Relaxed surfaces of LaAu7Zn5 (Imm2)

Miller indices refer to the conventional cell with roughly a = 5.4 Å, b = 9.5 Å, c = 9.2 Å. A slab's termination, or an adsorbate's site, needn't be the most stable one. Unless it was free, the lattice is the bulk crystal's, which may come from another functional.

A (011) slab with O added as an adsorbate (28 Au, 4 La, 1 O and 20 Zn atoms), relaxed in RPBE with the first 26 atoms held:
53
Lattice="2.7004 6.7038 0 -8.1011 6.7038 0 0 0 27.9033" pbc="T T F"
Au 0 2.931 6.75
Au -2.7 9.635 6.75
Au -2.7 4.737 6.77
Au -5.401 11.441 6.77
Zn -5.401 5.73 7.012
Zn 0 5.73 7.012
Au -5.401 8.34 7.302
Au 0 8.34 7.302
La 0 0.41 8.732
La -2.7 7.114 8.732
Zn -4.035 3.706 8.905
Zn -1.366 3.706 8.905
Zn 1.366 3.706 8.905
Zn -4.066 10.41 8.905
Au -5.401 5.651 10.044
Au 0 5.651 10.044
Au -5.401 8.571 10.35
Au 0 8.571 10.35
Au -2.7 4.764 11.135
Au -5.401 11.467 11.135
Au 0 2.655 11.164
Au -2.7 9.359 11.164
Zn -6.734 6.949 12.133
Zn -4.067 6.949 12.133
Zn -1.333 6.949 12.133
Zn 1.333 6.949 12.133
Au -2.643 2.524 13.273
Au -5.373 4.775 13.345
Au -0.031 4.757 13.348
Au -5.427 9.22 13.264
Zn -5.395 12.034 13.912
Zn -2.695 5.334 13.965
Au 0.005 1.354 14.198
Au -2.687 8.076 14.161
Zn -4.063 3.41 15.41
Zn 1.325 3.528 15.398
Zn -4.02 10.168 15.363
Zn -1.323 3.466 15.482
La -5.384 6.917 15.617
La -0.009 6.899 15.567
Au -5.317 12.175 16.833
Au -2.744 5.251 16.937
Au 0.062 1.743 17.126
Au -2.808 8.248 17.121
Au -2.738 11.135 17.614
Au -5.378 9.347 17.673
Au -2.76 2.398 17.775
Au 0.079 4.586 17.775
Zn 1.294 6.861 18.646
Zn -1.262 6.755 18.654
Zn -4.007 6.553 18.909
Zn -6.754 7.113 18.946
O -5.399 6.673 20.114

A (011) slab with O added as an adsorbate (28 Au, 4 La, 1 O and 20 Zn atoms), relaxed in RPBE with the first 26 atoms held:
53
Lattice="2.7004 6.7038 0 -8.1011 6.7038 0 0 0 27.9033" pbc="T T F"
Zn -6.697 6.836 6.732
Zn -4.105 6.836 6.732
Zn -1.296 6.836 6.732
Zn 1.296 6.836 6.732
Au -2.7 2.453 7.634
Au -5.401 4.624 7.647
Au 0 4.624 7.647
Au -5.401 9.157 7.634
Au 0 1.752 8.303
Au -2.7 8.456 8.303
Au -2.7 5.367 8.568
Au -5.401 12.071 8.568
La -5.401 6.935 9.851
La 0 6.935 9.851
Zn -4.074 3.493 9.969
Zn -1.327 3.493 9.969
Zn 1.327 3.493 9.969
Zn -4.027 10.197 9.969
Au 0 1.439 11.282
Au -2.7 8.143 11.282
Zn -2.7 5.335 11.471
Zn -5.401 12.039 11.471
Au -2.7 2.558 12.133
Au -5.401 4.754 12.072
Au 0 4.754 12.072
Au -5.401 9.262 12.133
Zn -6.716 6.958 13.242
Zn -4.022 6.937 13.28
Zn -1.33 6.971 13.316
Zn 1.312 6.989 13.284
Au 0.06 2.571 14.215
Au -5.446 11.486 14.204
Au -2.654 4.771 14.305
Au -2.664 9.285 14.273
Au -5.34 8.468 15.064
Au 0.013 8.62 15.109
Au -5.427 5.575 15.224
Au 0.017 5.764 15.414
Zn 1.408 3.745 16.402
Zn -1.227 3.684 16.483
Zn -4.007 10.375 16.453
La 0.008 0.434 16.658
Zn -3.947 3.827 16.717
La -2.669 6.998 16.839
Au -5.458 8.522 18.047
O -3.749 5.484 18.078
Au 0.022 8.438 18.143
Zn -5.651 5.958 18.423
Au -5.285 11.469 18.647
Au 0.238 2.967 18.702
Au -2.745 9.467 18.672
Zn 0.365 5.907 18.77
Au -1.855 4.573 19.024

A (011) slab with O added as an adsorbate (28 Au, 4 La, 1 O and 20 Zn atoms), relaxed in RPBE with the first 26 atoms held:
53
Lattice="2.7004 6.7038 0 -8.1011 6.7038 0 0 0 27.9033" pbc="T T F"
Zn -6.697 6.836 6.732
Zn -4.105 6.836 6.732
Zn -1.296 6.836 6.732
Zn 1.296 6.836 6.732
Au -2.7 2.453 7.634
Au -5.401 4.624 7.647
Au 0 4.624 7.647
Au -5.401 9.157 7.634
Au 0 1.752 8.303
Au -2.7 8.456 8.303
Au -2.7 5.367 8.568
Au -5.401 12.071 8.568
La -5.401 6.935 9.851
La 0 6.935 9.851
Zn -4.074 3.493 9.969
Zn -1.327 3.493 9.969
Zn 1.327 3.493 9.969
Zn -4.027 10.197 9.969
Au 0 1.439 11.282
Au -2.7 8.143 11.282
Zn -2.7 5.335 11.471
Zn -5.401 12.039 11.471
Au -2.7 2.558 12.133
Au -5.401 4.754 12.072
Au 0 4.754 12.072
Au -5.401 9.262 12.133
Zn -4.023 6.942 13.282
Zn 1.39 6.916 13.271
Zn -6.67 6.976 13.284
Zn -1.282 6.965 13.272
Au 0.15 2.606 14.226
Au -2.593 9.268 14.244
Au -5.257 11.493 14.233
Au -2.627 4.812 14.251
Au 0.13 8.571 15.017
Au -5.259 8.57 15.077
Au -5.292 5.742 15.43
Au 0.032 5.779 15.397
Zn -3.925 3.682 16.427
Zn -1.234 3.714 16.389
Zn 1.457 3.824 16.42
Zn -3.935 10.455 16.479
La 0.06 0.444 16.645
La -2.703 7.065 17.035
Au -5.523 8.678 18.08
Au 0.064 8.303 18.192
Zn 0.273 5.736 18.454
Zn -5.578 6.083 18.65
Au -2.541 9.806 18.65
Au 0.067 2.997 18.674
Au -5.209 11.564 18.678
Au -2.285 4.384 18.777
O -3.627 6.17 18.784

A (011) slab (28 Au, 4 La and 20 Zn atoms), relaxed in RPBE with the first 26 atoms held:
52
Lattice="2.7004 6.7038 0 -8.1011 6.7038 0 0 0 27.9033" pbc="T T F"
Zn -6.697 6.836 6.732
Zn -4.105 6.836 6.732
Zn -1.296 6.836 6.732
Zn 1.296 6.836 6.732
Au -2.7 2.453 7.634
Au -5.401 4.624 7.647
Au 0 4.624 7.647
Au -5.401 9.157 7.634
Au 0 1.752 8.303
Au -2.7 8.456 8.303
Au -2.7 5.367 8.568
Au -5.401 12.071 8.568
La -5.401 6.935 9.851
La 0 6.935 9.851
Zn -4.074 3.493 9.969
Zn -1.327 3.493 9.969
Zn 1.327 3.493 9.969
Zn -4.027 10.197 9.969
Au 0 1.439 11.282
Au -2.7 8.143 11.282
Zn -2.7 5.335 11.471
Zn -5.401 12.039 11.471
Au -2.7 2.558 12.133
Au -5.401 4.754 12.072
Au 0 4.754 12.072
Au -5.401 9.262 12.133
Zn -4.02 6.942 13.278
Zn 1.38 6.942 13.277
Zn -6.68 6.969 13.273
Zn -1.281 6.969 13.274
Au -2.599 4.801 14.243
Au -5.297 11.504 14.242
Au 0.084 2.597 14.252
Au -2.617 9.304 14.254
Au -5.314 8.575 15.053
Au 0.086 8.577 15.052
Au -5.309 5.756 15.402
Au 0.094 5.758 15.402
Zn -3.946 3.753 16.442
Zn 1.454 3.753 16.44
Zn -1.266 3.744 16.456
Zn -3.966 10.447 16.458
La 0.095 0.442 16.726
La -2.606 7.145 16.727
Au -5.312 8.382 18.116
Au 0.089 8.382 18.115
Zn -5.297 5.776 18.423
Zn 0.103 5.774 18.419
Au 0.109 3.009 18.639
Au -2.606 4.716 18.628
Au -2.591 9.716 18.641
Au -5.309 11.422 18.627

A (011) slab with O2H added as an adsorbate (28 Au, 1 H, 4 La, 2 O and 20 Zn atoms), relaxed in RPBE with the first 26 atoms held:
55
Lattice="2.7004 6.7038 0 -8.1011 6.7038 0 0 0 27.9033" pbc="T T F"
Au 0 2.931 6.75
Au -2.7 9.635 6.75
Au -2.7 4.737 6.77
Au -5.401 11.441 6.77
Zn -5.401 5.73 7.012
Zn 0 5.73 7.012
Au -5.401 8.34 7.302
Au 0 8.34 7.302
La 0 0.41 8.732
La -2.7 7.114 8.732
Zn -4.035 3.706 8.905
Zn -1.366 3.706 8.905
Zn 1.366 3.706 8.905
Zn -4.066 10.41 8.905
Au -5.401 5.651 10.044
Au 0 5.651 10.044
Au -5.401 8.571 10.35
Au 0 8.571 10.35
Au -2.7 4.764 11.135
Au -5.401 11.467 11.135
Au 0 2.655 11.164
Au -2.7 9.359 11.164
Zn -6.734 6.949 12.133
Zn -4.067 6.949 12.133
Zn -1.333 6.949 12.133
Zn 1.333 6.949 12.133
Au -2.668 2.526 13.27
Au -5.413 4.786 13.344
Au -5.414 9.219 13.268
Au -0.003 4.796 13.352
Zn -2.707 5.351 13.92
Zn -5.403 12.035 13.937
Au -2.688 8.134 14.106
Au 0.005 1.372 14.17
Zn -4.069 3.492 15.417
Zn -1.33 3.508 15.43
Zn 1.32 3.484 15.411
Zn -4.021 10.176 15.421
La -5.378 6.925 15.623
La -0.025 6.933 15.63
Au -2.711 5.406 16.806
Au -5.405 11.993 16.871
Au -2.689 8.377 17.049
Au -0.002 1.786 17.106
Au -2.713 2.517 17.798
Au -5.381 4.551 17.782
Au -0.038 4.625 17.811
Au -5.376 9.145 17.808
Zn -6.714 6.809 18.628
Zn 1.317 6.839 18.638
Zn -4.158 6.814 18.758
Zn -1.237 6.88 18.778
O -2.706 6.848 20.155
H -2.69 4.999 20.762
O -2.689 5.844 21.255

A (001) slab (14 Au, 2 La and 10 Zn atoms), relaxed in RPBE with the first 13 atoms held:
26
Lattice="5.4007 0 0 0 9.6329 0 0 0 23.6871" pbc="T T F"
Au 0 0 6.793
Au 2.7 4.816 7.1
Zn 0 4.816 7.435
Zn 1.362 2.429 7.484
Zn 4.039 2.429 7.484
Zn 1.362 7.204 7.484
Zn 4.039 7.204 7.484
Au 2.7 0 7.649
La 0 0 9.759
Au 0 3.282 9.787
Au 0 6.351 9.787
Au 2.7 1.886 9.954
Au 2.7 7.747 9.954
Au 2.7 4.816 11.489
Zn 2.7 0 12.07
Zn 1.317 2.42 12.173
Zn 4.083 2.42 12.173
Zn 1.317 7.213 12.173
Zn 4.083 7.213 12.173
Au 0 4.816 12.489
Au 0 0 12.834
Au 2.7 1.656 14.444
Au 2.7 7.977 14.444
La 2.7 4.816 14.509
Au 0 2.758 14.627
Au 0 6.875 14.627

A (001) slab with O added as an adsorbate (28 Au, 4 La, 1 O and 20 Zn atoms), relaxed in RPBE with the first 26 atoms held:
53
Lattice="-10.8014 0 0 -5.4007 -9.6329 0 0 0 23.6871" pbc="T T F"
Au -5.401 0 6.793
Au 0 0 6.793
Au -8.101 -4.816 7.1
Au -2.7 -4.816 7.1
Zn -10.801 -4.816 7.435
Zn -5.401 -4.816 7.435
Zn -12.163 -7.204 7.484
Zn -9.44 -7.204 7.484
Zn -6.762 -7.204 7.484
Zn -4.039 -7.204 7.484
Zn -9.44 -2.429 7.484
Zn -6.762 -2.429 7.484
Zn -4.039 -2.429 7.484
Zn -1.362 -2.429 7.484
Au -8.101 0 7.649
Au -2.7 0 7.649
Au -10.801 -6.351 9.787
Au -5.401 -6.351 9.787
Au -10.801 -3.282 9.787
Au -5.401 -3.282 9.787
La -5.401 0 9.759
La 0 0 9.759
Au -13.502 -7.747 9.954
Au -8.101 -7.747 9.954
Au -8.101 -1.886 9.954
Au -2.7 -1.886 9.954
Zn -13.503 -9.627 12.093
Zn -8.1 -9.627 12.093
Au -8.102 -4.811 12.15
Au -2.699 -4.811 12.15
Zn -12.141 -7.175 12.229
Zn -9.462 -7.175 12.229
Zn -6.722 -7.223 12.235
Zn -4.079 -7.223 12.235
Zn -12.14 -2.446 12.229
Zn -9.462 -2.446 12.229
Zn -6.723 -2.398 12.235
Zn -4.079 -2.398 12.235
Au -10.801 -4.811 12.323
Au -5.401 -4.811 12.339
Au -10.801 -9.528 12.778
Au -10.801 -0.091 12.779
Au -13.468 -7.815 14.616
Au -8.135 -7.815 14.616
Au -8.136 -1.798 14.612
Au -2.665 -1.798 14.612
Au -5.401 -7.629 14.718
Au -10.801 -7.19 14.683
Au -10.801 -2.438 14.683
Au -5.401 -1.989 14.712
La -7.315 -4.806 15.15
La -3.486 -4.806 15.15
O -5.401 -4.806 16.083

A (001) slab with O2H added as an adsorbate (28 Au, 1 H, 4 La, 2 O and 20 Zn atoms), relaxed in RPBE with the first 26 atoms held:
55
Lattice="-10.8014 0 0 -5.4007 -9.6329 0 0 0 23.6871" pbc="T T F"
Au -5.401 0 6.793
Au 0 0 6.793
Au -8.101 -4.816 7.1
Au -2.7 -4.816 7.1
Zn -10.801 -4.816 7.435
Zn -5.401 -4.816 7.435
Zn -12.163 -7.204 7.484
Zn -9.44 -7.204 7.484
Zn -6.762 -7.204 7.484
Zn -4.039 -7.204 7.484
Zn -9.44 -2.429 7.484
Zn -6.762 -2.429 7.484
Zn -4.039 -2.429 7.484
Zn -1.362 -2.429 7.484
Au -8.101 0 7.649
Au -2.7 0 7.649
Au -10.801 -6.351 9.787
Au -5.401 -6.351 9.787
Au -10.801 -3.282 9.787
Au -5.401 -3.282 9.787
La -5.401 0 9.759
La 0 0 9.759
Au -13.502 -7.747 9.954
Au -8.101 -7.747 9.954
Au -8.101 -1.886 9.954
Au -2.7 -1.886 9.954
Zn -8.081 -9.596 12.028
Au -2.817 -4.813 12.142
Zn -8.077 -0.009 12.076
Zn -4.177 -7.182 12.152
Zn -9.533 -7.136 12.199
Au -10.881 -4.812 12.248
Zn -9.498 -2.475 12.236
Zn -1.371 -2.429 12.246
Zn -12.224 -7.189 12.297
Au -5.551 -4.831 12.262
Zn -6.764 -2.432 12.275
Zn -4.117 -2.445 12.258
Zn -6.81 -7.197 12.45
Au -10.739 -0.009 12.749
Au -10.779 -9.578 12.77
Au -8.208 -4.879 12.899
Au -8.509 -8.089 14.547
Au -13.914 -7.908 14.514
Au -2.743 -1.442 14.472
Au -8.158 -2.437 14.655
Au -10.881 -2.205 14.747
Au -5.454 -2.054 14.733
Au -11.21 -7.521 14.811
Au -5.815 -8.072 15.072
La -12.915 -4.733 15.182
La -6.096 -5.044 15.892
O -3.896 -4.835 16.165
O -7.047 -4.991 17.787
H -7.329 -4.927 18.708

A (001) slab with O2H added as an adsorbate (28 Au, 1 H, 4 La, 2 O and 20 Zn atoms), relaxed in RPBE with the first 26 atoms held:
55
Lattice="-10.8014 0 0 -5.4007 -9.6329 0 0 0 23.6871" pbc="T T F"
Au -5.401 0 6.793
Au 0 0 6.793
Au -8.101 -4.816 7.1
Au -2.7 -4.816 7.1
Zn -10.801 -4.816 7.435
Zn -5.401 -4.816 7.435
Zn -12.163 -7.204 7.484
Zn -9.44 -7.204 7.484
Zn -6.762 -7.204 7.484
Zn -4.039 -7.204 7.484
Zn -9.44 -2.429 7.484
Zn -6.762 -2.429 7.484
Zn -4.039 -2.429 7.484
Zn -1.362 -2.429 7.484
Au -8.101 0 7.649
Au -2.7 0 7.649
Au -10.801 -6.351 9.787
Au -5.401 -6.351 9.787
Au -10.801 -3.282 9.787
Au -5.401 -3.282 9.787
La -5.401 0 9.759
La 0 0 9.759
Au -13.502 -7.747 9.954
Au -8.101 -7.747 9.954
Au -8.101 -1.886 9.954
Au -2.7 -1.886 9.954
Au -8.032 -4.808 11.575
Au -2.706 -4.815 11.723
Zn -8.094 -9.628 12.06
Zn -8.094 -0.003 12.064
Zn -12.12 -7.183 12.172
Zn -9.473 -7.192 12.156
Zn -6.703 -7.179 12.155
Zn -4.074 -7.172 12.171
Zn -4.069 -2.455 12.171
Zn -12.117 -2.446 12.169
Zn -9.468 -2.431 12.161
Zn -6.699 -2.441 12.164
Au -10.766 -4.812 12.552
Au -10.794 -9.609 12.841
Au -5.373 -4.807 12.784
Au -10.794 -0.003 12.841
Au -13.487 -8.067 14.415
Au -2.667 -1.568 14.433
Au -8.115 -8.003 14.471
Au -8.088 -1.688 14.502
Au -5.417 -7.094 14.595
Au -10.793 -6.981 14.604
La -8.136 -4.837 14.566
Au -10.776 -2.609 14.584
Au -5.378 -2.498 14.593
La -13.478 -4.829 15
O -3.469 -4.893 17.08
O -12.985 -4.194 17.365
H -2.491 -3.293 17.593

A (001) slab (28 Au, 4 La and 20 Zn atoms), relaxed in RPBE with the first 26 atoms held:
52
Lattice="-10.8014 0 0 -5.4007 -9.6329 0 0 0 23.6871" pbc="T T F"
Au -5.401 0 6.793
Au 0 0 6.793
Au -8.101 -4.816 7.1
Au -2.7 -4.816 7.1
Zn -10.801 -4.816 7.435
Zn -5.401 -4.816 7.435
Zn -12.163 -7.204 7.484
Zn -9.44 -7.204 7.484
Zn -6.762 -7.204 7.484
Zn -4.039 -7.204 7.484
Zn -9.44 -2.429 7.484
Zn -6.762 -2.429 7.484
Zn -4.039 -2.429 7.484
Zn -1.362 -2.429 7.484
Au -8.101 0 7.649
Au -2.7 0 7.649
Au -10.801 -6.351 9.787
Au -5.401 -6.351 9.787
Au -10.801 -3.282 9.787
Au -5.401 -3.282 9.787
La -5.401 0 9.759
La 0 0 9.759
Au -13.502 -7.747 9.954
Au -8.101 -7.747 9.954
Au -8.101 -1.886 9.954
Au -2.7 -1.886 9.954
Au -13.498 -4.813 11.569
Au -8.096 -4.804 11.565
Zn -13.5 -9.629 12.11
Zn -8.099 -9.628 12.115
Zn -12.118 -7.218 12.186
Zn -9.479 -7.216 12.189
Zn -6.719 -7.213 12.187
Zn -4.081 -7.217 12.186
Zn -12.119 -2.407 12.19
Zn -9.482 -2.402 12.191
Zn -6.716 -2.404 12.189
Zn -4.08 -2.408 12.19
Au -10.794 -4.812 12.456
Au -5.396 -4.811 12.464
Au -10.798 -9.625 12.811
Au -5.402 -9.626 12.81
Au -13.504 -7.947 14.49
Au -8.092 -7.923 14.495
Au -8.094 -1.693 14.498
Au -2.703 -1.709 14.5
La -13.483 -4.825 14.573
La -8.112 -4.809 14.571
Au -10.8 -6.839 14.658
Au -5.396 -6.828 14.655
Au -10.799 -2.778 14.655
Au -5.398 -2.784 14.653

A (010) slab with Au2Zn6 beyond the crystal's formula (16 Au, 2 La and 16 Zn atoms), relaxed in r2SCAN:
34
Lattice="5.2496 0 0 0 9.1462 0 0 0 26.8744" pbc="T T F"
Au 0 9.106 8.163
Au 2.625 4.499 8.44
Zn 1.304 2.23 8.747
Zn 3.945 2.23 8.747
Zn 0 4.497 8.709
Zn 1.294 6.772 8.664
Zn 3.956 6.772 8.664
Au 2.625 8.988 9.166
Zn 2.625 6.883 11.045
Au 2.625 1.976 11.117
Au 0 6.04 11.069
La 0 9.138 11.12
Au 0 3.162 11.161
Au 2.625 4.512 12.5
Au 2.625 8.915 12.97
Zn 1.29 6.695 13.39
Zn 3.96 6.695 13.39
Zn 1.335 2.122 13.485
Zn 3.915 2.122 13.485
Au 0 4.342 13.904
Au 0 9.085 14.375
Au 2.625 7.735 15.714
Au 2.625 1.467 15.805
Zn 0 2.31 15.83
La 2.625 4.565 15.754
Au 0 6.549 15.757
Au 0 4.415 17.708
Zn 1.32 6.803 18.127
Zn 3.929 6.803 18.127
Zn 1.331 2.199 18.211
Zn 3.918 2.199 18.211
Zn 2.625 9.07 18.165
Au 0 9.072 18.435
Au 2.625 4.533 18.711

A (010) slab with Au6Zn10 beyond the crystal's formula (34 Au, 4 La and 30 Zn atoms), relaxed in r2SCAN:
68
Lattice="9.1462 0 0 0 10.4993 0 0 0 26.8744" pbc="T T F"
Au 9.111 10.498 8.149
Au 9.102 5.251 8.154
Au 4.497 2.734 8.383
Au 4.503 7.762 8.517
Au 4.501 0.002 8.58
Zn 6.766 1.31 8.607
Zn 6.796 3.961 8.637
Zn 2.237 1.322 8.699
Zn 2.199 3.944 8.717
Zn 4.497 5.238 8.742
Zn 6.803 6.527 8.681
Zn 2.236 9.189 8.733
Zn 6.771 9.199 8.658
Zn 2.2 6.537 8.752
Au 8.985 2.612 9.165
Au 8.995 7.887 9.177
Zn 6.907 2.629 11.033
Zn 6.877 7.871 11.043
Au 6.052 0.016 11.091
La 9.132 0.003 11.121
Au 1.97 2.622 11.099
Au 6.035 5.235 11.074
La 9.136 5.247 11.126
Au 1.995 7.876 11.111
Au 3.117 0.01 11.196
Au 3.15 5.238 11.16
Au 4.514 2.622 12.477
Au 4.516 7.876 12.511
Au 8.917 2.625 12.982
Au 8.916 7.875 12.952
Zn 6.687 1.302 13.395
Zn 6.692 3.957 13.395
Zn 6.701 6.531 13.388
Zn 6.696 9.211 13.388
Zn 2.128 1.344 13.486
Zn 2.119 3.918 13.479
Zn 2.114 6.573 13.479
Zn 2.123 9.163 13.486
Au 4.342 -0.001 13.922
Au 4.344 5.249 13.892
Au 9.087 5.252 14.397
Au 9.089 10.498 14.363
La 4.563 2.628 15.749
Au 7.723 2.637 15.714
Au 7.69 7.864 15.678
Zn 2.304 0.003 15.831
Au 1.462 2.639 15.801
Zn 2.334 5.246 15.841
Au 6.543 5.252 15.775
Au 1.479 7.859 15.783
La 4.559 7.871 15.754
Au 6.568 10.498 15.763
Au 4.412 5.262 17.709
Au 4.422 10.487 17.698
Zn 6.773 1.337 18.122
Zn 9.07 2.636 18.132
Zn 6.81 9.185 18.141
Zn 2.23 1.348 18.194
Zn 2.223 3.914 18.237
Zn 6.772 3.93 18.157
Zn 6.81 6.552 18.176
Zn 2.198 9.175 18.216
Zn 2.193 6.564 18.267
Au 9.074 7.873 18.294
Au 9.076 0.113 18.357
Au 9.07 5.14 18.492
Au 4.528 2.623 18.721
Au 4.538 7.876 18.726

A (010) slab with Au4Zn4 beyond the crystal's formula (18 Au, 2 La and 14 Zn atoms), relaxed in r2SCAN:
34
Lattice="5.2496 0 0 0 9.1462 0 0 0 26.8744" pbc="T T F"
Au 0 9.092 8.129
Zn 1.282 6.782 8.634
Zn 3.968 6.782 8.634
Zn 1.3 2.207 8.688
Zn 3.95 2.207 8.688
Au 0 4.475 8.675
Au 2.625 8.999 9.068
Au 2.625 4.546 9.282
Au 2.625 2.021 11.049
Zn 2.625 6.845 10.996
Au 0 6.069 11.15
La 0 9.135 11.108
Au 0 3.119 11.28
Au 2.625 4.511 12.515
Au 2.625 8.923 12.845
Zn 1.294 6.697 13.405
Zn 3.956 6.697 13.405
Zn 1.331 2.124 13.469
Zn 3.919 2.124 13.469
Au 0 4.35 14.029
Au 0 9.084 14.359
Au 2.625 7.692 15.594
Au 2.625 1.496 15.725
La 2.625 4.562 15.767
Au 0 6.594 15.825
Zn 0 2.271 15.879
Au 0 9.119 17.593
Au 0 4.426 17.807
Zn 1.343 2.209 18.24
Zn 3.907 2.209 18.24
Zn 1.325 6.78 18.186
Zn 3.925 6.78 18.186
Au 2.625 9.048 18.2
Au 2.625 4.519 18.745

A (010) slab with Au6Zn2 beyond the crystal's formula (20 Au, 2 La and 12 Zn atoms), relaxed in r2SCAN:
34
Lattice="5.2496 0 0 0 9.1462 0 0 0 26.8744" pbc="T T F"
Au 0.065 0.156 7.98
Zn 1.35 2.33 8.609
Zn 3.963 6.856 8.554
Zn 4.006 2.323 8.654
Au 0.022 4.523 8.7
Au 1.322 6.911 8.673
Au 2.721 0.077 8.837
Au 2.664 4.514 9.321
Au 2.618 1.993 11.029
Zn 2.553 6.638 11.045
La 0 9.047 10.971
Au 5.136 5.968 11.239
Au 5.242 3.055 11.287
Au 2.585 4.395 12.646
Au 2.602 8.802 12.711
Zn 1.287 2.021 13.411
Zn 3.884 2.025 13.437
Zn 1.259 6.598 13.438
Zn 3.911 6.594 13.463
Au 5.227 4.229 14.163
Au 5.21 8.968 14.228
Au 2.511 1.395 15.636
Au 2.618 7.629 15.588
Zn 5.178 2.065 15.829
Au 5.243 6.566 15.846
La 2.625 4.474 15.903
Au 0.039 9.087 17.553
Au 0.096 4.651 18.037
Au 3.947 2.338 18.202
Zn 1.381 6.897 18.221
Au 2.647 9.096 18.174
Zn 1.338 2.283 18.32
Zn 3.974 6.903 18.266
Au 2.69 4.729 18.894

A (010) slab with Au8Zn6 beyond the crystal's formula (36 Au, 4 La and 26 Zn atoms), relaxed in r2SCAN:
66
Lattice="9.1462 0 0 0 10.4993 0 0 0 26.8744" pbc="T T F"
Au 0.083 0.037 8.145
Au 0.004 5.264 8.123
Au 4.601 7.986 8.315
Au 4.544 5.317 8.536
Zn 6.823 6.578 8.507
Zn 6.846 9.432 8.632
Au 4.545 0.139 8.725
Zn 6.799 3.943 8.674
Zn 2.268 6.62 8.697
Zn 2.265 1.407 8.789
Zn 2.272 4.018 8.789
Zn 2.323 9.254 8.781
Au 8.965 7.907 9.139
Au 8.981 2.639 9.189
Au 4.556 2.744 9.459
Zn 6.837 2.489 10.857
Zn 6.88 7.85 10.97
Au 6.031 5.268 11.065
La 9.107 5.257 11.103
Au 1.951 7.892 11.07
Au 6.05 10.431 11.088
La 9.097 10.495 11.109
Au 1.969 2.668 11.174
Au 3.102 5.31 11.223
Au 3.068 0.019 11.267
Au 4.482 2.626 12.541
Au 4.451 7.888 12.489
Au 8.845 2.62 12.891
Au 8.879 7.87 12.931
Zn 6.638 3.944 13.32
Zn 6.62 6.531 13.335
Zn 6.654 1.282 13.376
Zn 6.641 9.192 13.378
Zn 2.047 1.343 13.54
Zn 2.081 6.593 13.498
Zn 2.068 9.182 13.497
Zn 2.065 3.93 13.554
Au 4.306 0.005 13.944
Au 4.272 5.254 13.984
Au 9.055 5.248 14.333
Au 9.024 10.486 14.385
Au 7.642 7.855 15.607
Au 7.675 2.564 15.651
Au 6.542 5.206 15.7
Au 1.458 2.606 15.809
La 4.534 2.618 15.772
Au 1.477 7.942 15.786
La 4.524 7.879 15.765
Au 6.524 10.481 15.804
Zn 2.307 0.025 15.904
Zn 2.263 5.386 16.017
Au 9.129 5.13 17.415
Au 4.408 5.235 17.686
Au 4.392 10.467 17.735
Zn 6.845 3.856 18.086
Zn 6.838 6.468 18.086
Au 9.118 7.735 18.15
Zn 6.896 9.12 18.093
Zn 6.841 1.254 18.178
Zn 2.226 3.932 18.201
Zn 2.273 8.942 18.243
Au 9.117 2.557 18.338
Zn 2.25 1.297 18.367
Au 0.028 10.388 18.559
Au 4.656 7.837 18.729
Au 4.577 2.61 18.751

A (010) slab with Au8 beyond the crystal's formula (22 Au, 2 La and 10 Zn atoms), relaxed in r2SCAN:
34
Lattice="5.2496 0 0 0 9.1462 0 0 0 26.8744" pbc="T T F"
Au 5.176 9.053 7.846
Zn 3.884 6.761 8.42
Zn 3.858 2.207 8.515
Au 1.234 2.196 8.57
Au 5.013 4.485 8.615
Au 1.265 6.767 8.569
Au 2.706 9.02 9.141
Au 2.466 4.508 9.632
La 0.092 0.017 10.94
Zn 2.677 6.845 10.972
Au 2.77 2.041 11.073
Au 0.006 6.064 11.194
Au 0.121 3.183 11.321
Au 2.68 4.502 12.645
Au 2.685 8.906 12.761
Zn 1.366 6.698 13.416
Zn 4.014 6.687 13.415
Zn 1.389 2.114 13.459
Zn 3.991 2.125 13.458
Au 0.06 4.333 14.114
Au 0.055 9.075 14.23
Au 2.746 7.756 15.553
Au 2.631 1.491 15.68
Au 0.145 6.614 15.802
Zn 0.052 2.272 15.903
La 2.716 4.59 15.935
Au 5.091 9.082 17.243
Au 0.081 4.447 17.733
Au 3.89 2.194 18.306
Au 3.859 6.769 18.304
Au 2.388 9.058 18.259
Zn 1.234 6.78 18.359
Zn 1.259 2.188 18.454
Au 2.552 4.48 19.029

A (010) slab with Au4Zn12 beyond the crystal's formula (32 Au, 4 La and 32 Zn atoms), relaxed in r2SCAN:
68
Lattice="9.1462 0 0 0 10.4993 0 0 0 26.8744" pbc="T T F"
Zn 9.078 10.477 8.106
Au 9.1 5.22 8.182
Au 4.498 2.67 8.321
Zn 6.721 1.271 8.629
Zn 2.181 3.883 8.633
Zn 6.826 3.899 8.61
Au 4.491 10.417 8.633
Zn 2.267 1.274 8.722
Zn 4.499 5.14 8.794
Zn 2.191 6.495 8.776
Zn 6.848 6.49 8.753
Zn 2.256 9.177 8.801
Zn 6.743 9.176 8.75
Au 9.017 2.441 8.989
Au 9.04 7.999 8.968
Au 4.53 7.672 9.251
Zn 6.933 2.617 11.008
Au 6.052 0.042 11.13
La 9.136 0 11.15
Au 1.966 2.621 11.061
Au 6.054 5.182 11.099
La 9.143 5.213 11.104
Au 1.982 7.852 11.11
Zn 6.802 7.854 11.053
Au 3.155 5.219 11.188
Au 3.12 0.007 11.261
Au 4.507 2.628 12.462
Au 4.493 7.903 12.535
Au 8.92 2.621 12.946
Au 8.892 7.843 12.861
Zn 6.669 1.318 13.402
Zn 6.691 3.947 13.42
Zn 6.692 6.52 13.398
Zn 6.688 9.219 13.392
Zn 2.119 1.354 13.477
Zn 2.118 3.928 13.454
Zn 2.096 6.557 13.473
Zn 2.115 9.155 13.482
Au 4.347 5.253 13.928
Au 4.319 0.031 14.013
Au 9.066 10.47 14.339
Au 9.08 5.246 14.413
Au 7.693 7.868 15.613
Au 7.728 2.656 15.686
Au 1.479 7.833 15.744
La 4.563 7.875 15.725
Zn 2.229 0.02 15.821
Au 6.555 0.022 15.765
Au 1.481 2.693 15.776
La 4.57 2.662 15.77
Au 6.539 5.254 15.813
Zn 2.36 5.257 15.866
Au 9.103 0.202 17.623
Au 4.444 5.434 17.886
Au 4.466 10.375 17.906
Zn 2.275 1.385 18.121
Zn 6.764 1.379 18.099
Zn 9.072 2.734 18.081
Zn 2.17 9.198 18.124
Zn 6.829 9.197 18.073
Zn 6.754 3.991 18.241
Zn 2.147 6.603 18.245
Zn 6.84 6.601 18.152
Au 9.064 7.957 18.241
Zn 2.253 3.976 18.264
Au 9.071 5.204 18.553
Au 4.527 2.654 18.693
Zn 4.505 7.897 18.769
